Relaxed structures: Ge/Si0.96875Sn0.03125 on Ge(110)

Each layer is strained to the substrate's lattice, and an alloy is one quasirandom cell.

A superlattice of the two layers (Ge64Si62Sn2), relaxed in r2SCAN:
128
Lattice="7.9903 0 0 0 11.3 0 0 0 31.2206" pbc="T T T"
Ge 3.995 0.025 0.943
Ge 0 5.672 0.948
Ge 0 0.075 0.986
Ge 1.974 4.187 0.973
Ge 6.016 4.187 0.973
Ge 1.97 9.915 0.97
Ge 6.021 9.915 0.97
Ge 3.995 5.559 1.103
Ge 0 1.406 3.028
Ge 3.995 1.405 2.978
Ge 1.987 2.818 3.003
Ge 6.003 2.818 3.003
Ge 0 7.055 2.976
Ge 3.995 7.051 3.028
Ge 1.997 8.48 2.971
Ge 5.994 8.48 2.971
Ge 2.002 4.24 4.997
Ge 5.989 4.24 4.997
Ge 0 5.652 4.988
Ge 3.995 5.661 5.033
Ge 2.002 9.87 4.991
Ge 5.988 9.87 4.991
Ge 0 11.276 5.006
Ge 3.995 11.294 4.985
Ge 0 1.402 6.999
Ge 3.995 1.404 6.992
Ge 1.997 2.821 6.995
Ge 5.994 2.821 6.995
Ge 0 7.055 6.997
Ge 3.995 7.058 7.029
Ge 1.999 8.47 7.002
Ge 5.992 8.47 7.002
Ge 1.997 4.226 9.003
Ge 5.994 4.226 9.003
Ge 0 5.644 9.002
Ge 3.995 5.64 9.015
Ge 1.996 9.882 9.003
Ge 5.994 9.882 9.003
Ge 0 11.297 9.005
Ge 3.995 11.296 9
Ge 0 1.404 11.007
Ge 3.995 1.404 11.006
Ge 1.997 2.819 11.007
Ge 5.994 2.819 11.007
Ge 0 7.054 11.006
Ge 3.995 7.054 11.007
Ge 1.998 8.471 11.007
Ge 5.992 8.471 11.007
Ge 0 0.001 13.011
Ge 3.995 0.001 13.015
Ge 1.997 4.224 13.012
Ge 5.993 4.224 13.012
Ge 0 5.649 13.014
Ge 3.995 5.646 13.003
Ge 1.997 9.878 13.013
Ge 5.994 9.878 13.013
Ge 0 1.389 15.033
Ge 3.995 1.392 15.039
Ge 1.996 2.836 15.036
Ge 5.994 2.836 15.036
Ge 0 7.043 15.034
Ge 3.995 7.043 15.009
Ge 1.999 8.484 15.032
Ge 5.991 8.484 15.032
Si 3.995 5.626 16.944
Si 2 4.273 16.974
Si 5.99 4.273 16.974
Si 0 5.619 16.981
Si 2.001 9.907 16.98
Si 5.989 9.907 16.98
Si 0 11.249 16.969
Si 3.995 11.262 16.984
Si 0 1.436 18.808
Si 3.995 1.431 18.848
Si 1.988 2.792 18.827
Si 6.002 2.792 18.827
Si 3.995 7.074 18.811
Si 0 7.083 18.851
Si 1.997 8.453 18.858
Si 5.993 8.453 18.858
Si 3.995 5.526 20.598
Si 0 0.034 20.709
Si 1.979 4.221 20.717
Si 6.011 4.221 20.717
Si 0 5.639 20.741
Si 1.973 9.943 20.722
Si 6.017 9.943 20.722
Si 3.995 11.294 20.746
Si 0 1.435 22.639
Si 3.995 1.431 22.645
Si 1.998 2.814 22.641
Si 5.992 2.814 22.641
Si 0 7.091 22.641
Sn 3.995 7.097 22.613
Si 1.878 8.567 22.639
Si 6.112 8.567 22.639
Si 0 5.645 24.544
Si 3.995 11.292 24.542
Si 0 0.018 24.561
Si 1.983 4.231 24.558
Si 6.008 4.231 24.558
Si 3.995 5.544 24.638
Si 1.977 9.934 24.562
Si 6.013 9.934 24.562
Si 0 1.44 26.44
Si 3.995 1.428 26.44
Si 1.98 2.791 26.44
Si 6.011 2.791 26.44
Si 0 7.083 26.44
Si 3.995 7.064 26.444
Si 1.996 8.46 26.441
Si 5.994 8.46 26.441
Si 3.995 5.539 28.248
Si 0 0.013 28.317
Si 1.982 4.235 28.319
Si 6.008 4.235 28.319
Si 0 5.64 28.333
Si 1.977 9.938 28.317
Si 6.014 9.938 28.317
Si 3.995 11.287 28.336
Si 3.995 1.447 30.21
Si 0 1.451 30.216
Si 1.998 2.799 30.213
Si 5.993 2.799 30.213
Si 0 7.105 30.214
Si 1.877 8.551 30.221
Si 6.113 8.551 30.221
Sn 3.995 7.108 30.257
